Relaxed crystal structures

BiMg3O5 (P63/mmc), relaxed in r2SCAN+rVV10:
{"group": "P6_3/mmc", "cell": {"a": 3.496, "c": 21.087}, "sites": [["Bi", "2a", 0, 0, 0], ["Mg", "2c", "1/3", "2/3", 0.25], ["Mg", "4f", "1/3", "2/3", 0.65], ["O", "2d", "1/3", "2/3", 0.75], ["O", "4f", "1/3", "2/3", 0.1516], ["O", "4f", "1/3", "2/3", 0.55]]}

BiMg3O5 (P1), relaxed in r2SCAN+rVV10:
{"group": "P1", "cell": {"a": 5.36, "b": 5.501, "c": 8.553, "alpha": 112.03, "beta": 75.79, "gamma": 105.52}, "sites": [["Bi", "1a", 0, 0, 0], ["Bi", "1a", 0.5592, 0.6321, 0.5788], ["Mg", "1a", 0.7013, 0.474, 0.1149], ["Mg", "1a", 0.2947, 0.5694, 0.9686], ["Mg", "1a", 0.1499, 0.4938, 0.3194], ["Mg", "1a", 0.9138, 0.4138, 0.7231], ["Mg", "1a", 0.8575, 0.0147, 0.378], ["Mg", "1a", 0.3191, 0.0289, 0.4795], ["O", "1a", 0.327, 0.3114, 0.0766], ["O", "1a", 0.6861, 0.6743, 0.9248], ["O", "1a", 0.0444, 0.7859, 0.1536], ["O", "1a", 0.9536, 0.2645, 0.8924], ["O", "1a", 0.8099, 0.2408, 0.2324], ["O", "1a", 0.2136, 0.7317, 0.809], ["O", "1a", 0.5153, 0.73, 0.3468], ["O", "1a", 0.623, 0.2483, 0.5876], ["O", "1a", 0.1711, 0.318, 0.4841], ["O", "1a", 0.9782, 0.7921, 0.4889]]}

BiMg3O5 (P-1), relaxed in r2SCAN+rVV10:
{"group": "P-1", "cell": {"a": 5.182, "b": 5.933, "c": 26.292, "alpha": 90.07, "beta": 92.41, "gamma": 89.81}, "sites": [["Bi", "2i", 0.2776, 0.2565, -0.0014], ["Bi", "2i", 0.2532, 0.8661, 0.1087], ["Bi", "2i", 0.7692, 0.3654, 0.1156], ["Bi", "2i", 0.6982, 0.8742, 0.2148], ["Mg", "2i", 0.1831, 0.1454, 0.2238], ["Mg", "2i", 0.1836, 0.6006, 0.2238], ["Mg", "2i", 0.5469, 0.1296, 0.3147], ["Mg", "2i", 0.5467, 0.6176, 0.3146], ["Mg", "2i", 0.0392, 0.3736, 0.3152], ["Mg", "2i", 0.0489, 0.8738, 0.3183], ["Mg", "2i", 0.8973, 0.1242, 0.408], ["Mg", "2i", 0.8973, 0.6246, 0.408], ["Mg", "2i", 0.3966, 0.3743, 0.4078], ["Mg", "2i", 0.4001, 0.8743, 0.4078], ["Mg", "2i", 0.2498, 0.125, 0.4999], ["Mg", "2i", 0.2502, 0.625, 0.4999], ["O", "2i", 0.4216, 0.9178, 0.0402], ["O", "2i", 0.5758, 0.4274, 0.0446], ["O", "2i", 0.0005, 0.6199, 0.0793], ["O", "2i", 0.993, 0.114, 0.0787], ["O", "2i", 0.5056, 0.1232, 0.1445], ["O", "2i", 0.5144, 0.6252, 0.1454], ["O", "2i", 0.1011, 0.8729, 0.181], ["O", "2i", 0.997, 0.373, 0.1802], ["O", "2i", 0.3525, 0.3731, 0.2695], ["O", "2i", 0.3697, 0.8731, 0.2706], ["O", "2i", 0.8795, 0.1102, 0.2717], ["O", "2i", 0.8789, 0.6377, 0.2714], ["O", "2i", 0.7214, 0.3741, 0.361], ["O", "2i", 0.7208, 0.874, 0.3623], ["O", "2i", 0.2226, 0.1249, 0.3621], ["O", "2i", 0.2224, 0.6231, 0.362], ["O", "2i", 0.073, 0.3747, 0.4539], ["O", "2i", 0.0743, 0.8747, 0.454], ["O", "2i", 0.574, 0.1253, 0.454], ["O", "2i", 0.5743, 0.6241, 0.454]]}

BiMg3O5 (P1), relaxed in r2SCAN+rVV10:
{"group": "P1", "cell": {"a": 7.469, "b": 6.088, "c": 10.594, "alpha": 81.78, "beta": 64.43, "gamma": 89.71}, "sites": [["Bi", "1a", 0.5, 0, 0], ["Bi", "1a", 0.4225, 0.5825, 0.6384], ["Bi", "1a", -0.0019, 0.9772, 0.1109], ["Bi", "1a", 0.9427, 0.5317, 0.8711], ["Mg", "1a", 0.4526, 0.4971, 0.0074], ["Mg", "1a", 0.4004, 0.0803, 0.6497], ["Mg", "1a", 0.5794, 0.9224, 0.3538], ["Mg", "1a", 0.6301, 0.4242, 0.3016], ["Mg", "1a", 0.2932, 0.1892, 0.2792], ["Mg", "1a", 0.2919, 0.671, 0.2755], ["Mg", "1a", 0.7173, 0.309, 0.7174], ["Mg", "1a", 0.7135, 0.8261, 0.7179], ["Mg", "1a", 0.8804, 0.1417, 0.4374], ["Mg", "1a", 0.883, 0.64, 0.42], ["Mg", "1a", 0.1369, 0.3421, 0.5492], ["Mg", "1a", 0.1323, 0.8717, 0.5488], ["O", "1a", 0.2639, 0.2088, 0.0853], ["O", "1a", 0.2642, 0.751, 0.0828], ["O", "1a", 0.7018, 0.2798, 0.9161], ["O", "1a", 0.6999, 0.7569, 0.9158], ["O", "1a", 0.807, 0.163, 0.2728], ["O", "1a", 0.8028, 0.7073, 0.2649], ["O", "1a", 0.2077, 0.3208, 0.7185], ["O", "1a", 0.2053, 0.8071, 0.7202], ["O", "1a", 0.5072, 0.0503, 0.7978], ["O", "1a", 0.512, 0.5475, 0.7945], ["O", "1a", 0.4936, 0.9496, 0.1973], ["O", "1a", 0.4863, 0.4519, 0.1871], ["O", "1a", 0.0808, 0.8978, 0.3726], ["O", "1a", 0.0808, 0.4093, 0.3802], ["O", "1a", 0.9166, 0.089, 0.6223], ["O", "1a", 0.9291, 0.5803, 0.6653], ["O", "1a", 0.6418, 0.8563, 0.5415], ["O", "1a", 0.6532, 0.3738, 0.5348], ["O", "1a", 0.36, 0.1257, 0.4611], ["O", "1a", 0.3688, 0.6371, 0.456]]}

BiMg3O5 (P-1), relaxed in r2SCAN+rVV10:
{"group": "P-1", "cell": {"a": 5.228, "b": 5.948, "c": 26.095, "alpha": 87.69, "beta": 91.97, "gamma": 89.88}, "sites": [["Bi", "1a", 0, 0, 0], ["Bi", "1e", 0.5, 0.5, 0], ["Bi", "2i", 0.9815, 0.5769, 0.1275], ["Bi", "2i", 0.5035, 0.0796, 0.0944], ["Bi", "2i", 0.9726, 0.0508, 0.2158], ["Mg", "2i", 0.4691, 0.322, 0.2181], ["Mg", "2i", 0.4662, 0.7774, 0.219], ["Mg", "2i", 0.3072, 0.0325, 0.3177], ["Mg", "2i", 0.2994, 0.5327, 0.313], ["Mg", "2i", 0.804, 0.292, 0.3138], ["Mg", "2i", 0.8044, 0.7732, 0.3136], ["Mg", "2i", 0.6551, 0.0163, 0.4073], ["Mg", "2i", 0.6506, 0.5164, 0.4072], ["Mg", "2i", 0.1518, 0.2662, 0.4075], ["Mg", "2i", 0.1518, 0.7665, 0.4074], ["Mg", "1b", 0, 0, 0.5], ["Mg", "1g", 0, 0.5, 0.5], ["Mg", "2i", 0.5, 0.2499, 0.5], ["O", "2i", 0.2166, 0.2699, 0.0301], ["O", "2i", 0.3193, 0.7966, 0.0296], ["O", "2i", 0.8677, 0.9469, 0.0731], ["O", "2i", 0.6488, 0.413, 0.0712], ["O", "2i", 0.777, 0.2921, 0.1703], ["O", "2i", 0.778, 0.8097, 0.1744], ["O", "2i", 0.3111, 0.0568, 0.1807], ["O", "2i", 0.3026, 0.558, 0.1757], ["O", "2i", 0.1388, 0.2736, 0.27], ["O", "2i", 0.1405, 0.8086, 0.2702], ["O", "2i", 0.6497, 0.0416, 0.2665], ["O", "2i", 0.6109, 0.5393, 0.2709], ["O", "2i", 0.4787, 0.273, 0.3612], ["O", "2i", 0.4791, 0.7759, 0.3611], ["O", "2i", 0.9767, 0.0245, 0.3616], ["O", "2i", 0.9808, 0.5246, 0.3602], ["O", "2i", 0.8263, 0.2591, 0.4537], ["O", "2i", 0.8263, 0.7573, 0.4537], ["O", "2i", 0.3262, 0.0081, 0.4538], ["O", "2i", 0.3259, 0.5082, 0.4535]]}

BiMg3O5 (P-1), relaxed in r2SCAN+rVV10:
{"group": "P-1", "cell": {"a": 5.202, "b": 5.968, "c": 25.777, "alpha": 86.8, "beta": 91.1, "gamma": 90.04}, "sites": [["Bi", "1a", 0, 0, 0], ["Bi", "1e", 0.5, 0.5, 0], ["Bi", "2i", 0.0171, 0.5904, 0.1194], ["Bi", "2i", 0.5312, 0.0806, 0.0973], ["Bi", "2i", -0.0111, 0.0666, 0.212], ["Mg", "2i", 0.4847, 0.3489, 0.2139], ["Mg", "2i", 0.4858, 0.7999, 0.2164], ["Mg", "2i", 0.3211, 0.0457, 0.3152], ["Mg", "2i", 0.3111, 0.5453, 0.3107], ["Mg", "2i", 0.8156, 0.3044, 0.311], ["Mg", "2i", 0.8163, 0.7864, 0.3115], ["Mg", "2i", 0.6611, 0.0227, 0.4062], ["Mg", "2i", 0.6566, 0.5227, 0.406], ["Mg", "2i", 0.1578, 0.2723, 0.4062], ["Mg", "2i", 0.1582, 0.7731, 0.4062], ["Mg", "1b", 0, 0, 0.5], ["Mg", "1g", 0, 0.5, 0.5], ["Mg", "2i", 0.5, 0.2499, 0.5], ["O", "2i", 0.8005, 0.2777, 0.0287], ["O", "2i", 0.6887, 0.7958, 0.028], ["O", "2i", 0.1546, 0.9399, 0.0749], ["O", "2i", 0.3643, 0.4146, 0.0734], ["O", "2i", 0.7966, 0.3093, 0.1672], ["O", "2i", 0.8015, 0.8312, 0.1701], ["O", "2i", 0.338, 0.0848, 0.1764], ["O", "2i", 0.3123, 0.5917, 0.1722], ["O", "2i", 0.1542, 0.2879, 0.2664], ["O", "2i", 0.1569, 0.8255, 0.2672], ["O", "2i", 0.6628, 0.0554, 0.2645], ["O", "2i", 0.6253, 0.5557, 0.2679], ["O", "2i", 0.4876, 0.283, 0.3594], ["O", "2i", 0.4879, 0.785, 0.3595], ["O", "2i", -0.0136, 0.034, 0.3598], ["O", "2i", -0.0103, 0.534, 0.3582], ["O", "2i", 0.8293, 0.2623, 0.453], ["O", "2i", 0.8295, 0.7604, 0.453], ["O", "2i", 0.3293, 0.0113, 0.4533], ["O", "2i", 0.3288, 0.5113, 0.4529]]}

BiMg3O5 (Pnnm), relaxed in r2SCAN+rVV10:
{"group": "Pnnm", "cell": {"a": 5.286, "b": 26.188, "c": 6.042}, "sites": [["Bi", "4g", 0.0205, 0.1431, 0], ["Bi", "4g", 0.039, 0.2274, 0.5], ["Mg", "4g", 0.331, 0.0425, 0], ["Mg", "4g", 0.3307, 0.0477, 0.5], ["Mg", "8h", 0.8337, 0.0471, 0.2604], ["Mg", "8h", 0.5147, 0.142, 0.2701], ["O", "2a", 0, 0, 0], ["O", "2b", 0, 0, 0.5], ["O", "4f", 0, 0.5, 0.2531], ["O", "8h", 0.1774, 0.0898, 0.2334], ["O", "4g", 0.6904, 0.0938, 0], ["O", "4g", 0.6465, 0.0897, 0.5], ["O", "8h", 0.8378, 0.186, 0.2407], ["O", "4g", 0.3591, 0.1778, 0], ["O", "4g", 0.3652, 0.1855, 0.5]]}

Bi2Mg3O7 (P-1), no spin, relaxed in r2SCAN+rVV10:
{"group": "P-1", "cell": {"a": 5.244, "b": 5.983, "c": 18.497, "alpha": 85.5, "beta": 91.54, "gamma": 90.08}, "sites": [["Bi", "1a", 0, 0, 0], ["Bi", "1e", 0.5, 0.5, 0], ["Bi", "2i", 0.0232, 0.5795, 0.1665], ["Bi", "2i", 0.534, 0.071, 0.135], ["Bi", "2i", 0.9976, 0.0469, 0.2948], ["Mg", "2i", 0.4937, 0.3286, 0.2974], ["Mg", "2i", 0.4947, 0.7805, 0.3011], ["Mg", "2i", 0.3278, 0.0158, 0.4388], ["Mg", "2i", 0.3241, 0.5159, 0.4327], ["Mg", "2i", 0.8268, 0.2747, 0.4326], ["Mg", "2i", 0.8282, 0.7573, 0.4334], ["O", "2i", 0.7989, 0.2731, 0.04], ["O", "2i", 0.6919, 0.792, 0.0391], ["O", "2i", 0.1582, 0.9328, 0.1042], ["O", "2i", 0.3676, 0.4068, 0.1022], ["O", "2i", 0.8033, 0.2934, 0.2324], ["O", "2i", 0.8089, 0.8153, 0.2365], ["O", "2i", 0.3441, 0.0686, 0.2454], ["O", "2i", 0.3199, 0.5761, 0.2396], ["O", "2i", 0.1637, 0.2635, 0.3706], ["O", "2i", 0.1668, 0.7999, 0.3717], ["O", "2i", 0.6739, 0.0306, 0.3675], ["O", "2i", 0.6351, 0.5306, 0.3729], ["O", "1b", 0, 0, 0.5], ["O", "1g", 0, 0.5, 0.5], ["O", "2i", 0.4997, 0.2478, 0.4999]]}

BiMg3O5 (P-1), relaxed in r2SCAN+rVV10:
{"group": "P-1", "cell": {"a": 4.146, "b": 4.145, "c": 23.631, "alpha": 85.71, "beta": 89.25, "gamma": 89.96}, "sites": [["Bi", "2i", 0.1921, 0.4219, 0.2719], ["Bi", "2i", 0.2451, 0.2025, 0.6048], ["Mg", "2i", 0.239, 0.9418, 0.1347], ["Mg", "2i", 0.2469, 0.4804, 0.0451], ["Mg", "2i", 0.2496, 0.7496, 0.5], ["Mg", "2i", 0.2535, 0.0187, 0.9554], ["Mg", "2i", 0.2592, 0.5563, 0.8654], ["Mg", "2i", 0.2762, 0.0851, 0.7776], ["O", "2i", 0.214, 0.1911, 0.6899], ["O", "2i", 0.2325, 0.8972, 0.2265], ["O", "2i", 0.2421, 0.7112, 0.5883], ["O", "2i", 0.2411, 0.4422, 0.1331], ["O", "2i", 0.2465, 0.9806, 0.0448], ["O", "2i", 0.2493, 0.2443, 0.5128], ["O", "2i", 0.2531, 0.5188, 0.9551], ["O", "2i", 0.2554, 0.7863, 0.4117], ["O", "2i", 0.2605, 0.5958, 0.7735], ["O", "2i", 0.2609, 0.0574, 0.8635]]}

BiMg3O5 (P-1), no spin, relaxed in r2SCAN+rVV10:
{"group": "P-1", "cell": {"a": 4.128, "b": 4.126, "c": 23.874, "alpha": 85.78, "beta": 89.23, "gamma": 89.96}, "sites": [["Bi", "2i", 0.1954, 0.4628, 0.1823], ["Bi", "2i", 0.7621, 0.8367, 0.3035], ["Mg", "2i", 0.2457, 0.9794, 0.0451], ["Mg", "2i", 0.7472, 0.4823, 0.0446], ["Mg", "2i", 0.7302, 0.9539, 0.132], ["Mg", "2i", 0.257, 0.7893, 0.4068], ["Mg", "2i", 0.7576, 0.2899, 0.4069], ["Mg", "2i", 0.2503, 0.2511, 0.4972], ["O", "2i", 0.7932, 0.8486, 0.2189], ["O", "2i", 0.2388, 0.9351, 0.136], ["O", "2i", 0.7666, 0.3285, 0.3189], ["O", "2i", 0.2475, 0.4803, 0.0427], ["O", "2i", 0.2626, 0.8246, 0.3188], ["O", "2i", 0.7468, 0.4433, 0.1361], ["O", "2i", 0.7458, 0.9811, 0.0467], ["O", "2i", 0.7576, 0.7926, 0.4002], ["O", "2i", 0.2569, 0.286, 0.4146], ["O", "2i", 0.2499, 0.7499, 0.5]]}
